Relaxed surfaces of Mo2Ti2N3 (I4/mmm)

Miller indices refer to the conventional cell with roughly a = 4.2 Å, c = 8.3 Å. A slab's termination, or an adsorbate's site, needn't be the most stable one. Unless it was free, the lattice is the bulk crystal's, which may come from another functional.

A (100) slab (10 Mo, 15 N and 10 Ti atoms), relaxed in r2SCAN:
35
Lattice="4.2299 0 0 0 8.3568 0 0 0 23.1598" pbc="T T F"
N 0 0 7.234
N 2.115 2.128 7.247
N 2.115 6.229 7.247
Mo 2.115 0 7.427
Ti 0 2.002 7.466
Mo 2.115 4.178 7.503
Ti 0 6.355 7.466
Mo 0 0 9.414
Mo 0 4.178 9.442
N 0 2.091 9.465
Ti 2.115 2.074 9.468
N 2.115 4.178 9.475
N 0 6.266 9.465
Ti 2.115 6.282 9.468
N 0 0 11.58
Mo 2.115 0 11.58
Ti 0 2.09 11.58
N 2.115 2.086 11.58
Mo 2.115 4.178 11.58
Ti 0 6.267 11.58
N 2.115 6.271 11.58
Mo 0 0 13.746
N 0 2.091 13.695
Ti 2.115 2.074 13.692
Mo 0 4.178 13.717
N 2.115 4.178 13.685
N 0 6.266 13.695
Ti 2.115 6.282 13.692
Mo 2.115 0 15.733
Ti 0 2.002 15.694
Mo 2.115 4.178 15.657
Ti 0 6.355 15.694
N 0 0 15.926
N 2.115 2.128 15.913
N 2.115 6.229 15.913

A (001) slab (8 Mo, 12 N and 8 Ti atoms), relaxed in r2SCAN with the first 14 atoms held:
28
Lattice="4.2299 0 0 0 4.2299 0 0 0 29.3286" pbc="T T F"
Mo 2.115 0 11.528
Mo 0 2.115 11.528
N 2.115 2.115 11.528
Ti 0 0 13.614
N 2.115 0 13.618
N 0 2.115 13.618
Ti 2.115 2.115 13.622
N 0 0 15.707
Mo 2.115 0 15.707
Mo 0 2.115 15.707
Ti 0 0 17.8
N 2.115 0 17.796
N 0 2.115 17.796
Ti 2.115 2.115 17.792
N 0 0 7.21
Mo 2.115 0 7.474
Mo 0 2.115 7.474
Ti 0 0 9.348
N 2.115 0 9.446
N 0 2.115 9.446
Ti 2.115 2.115 9.405
Mo 2.115 0 19.918
Mo 0 2.115 19.918
N 2.115 2.115 19.853
Ti 0 0 21.857
Ti 2.115 2.115 21.869
N 2.115 0 22.104
N 0 2.115 22.104
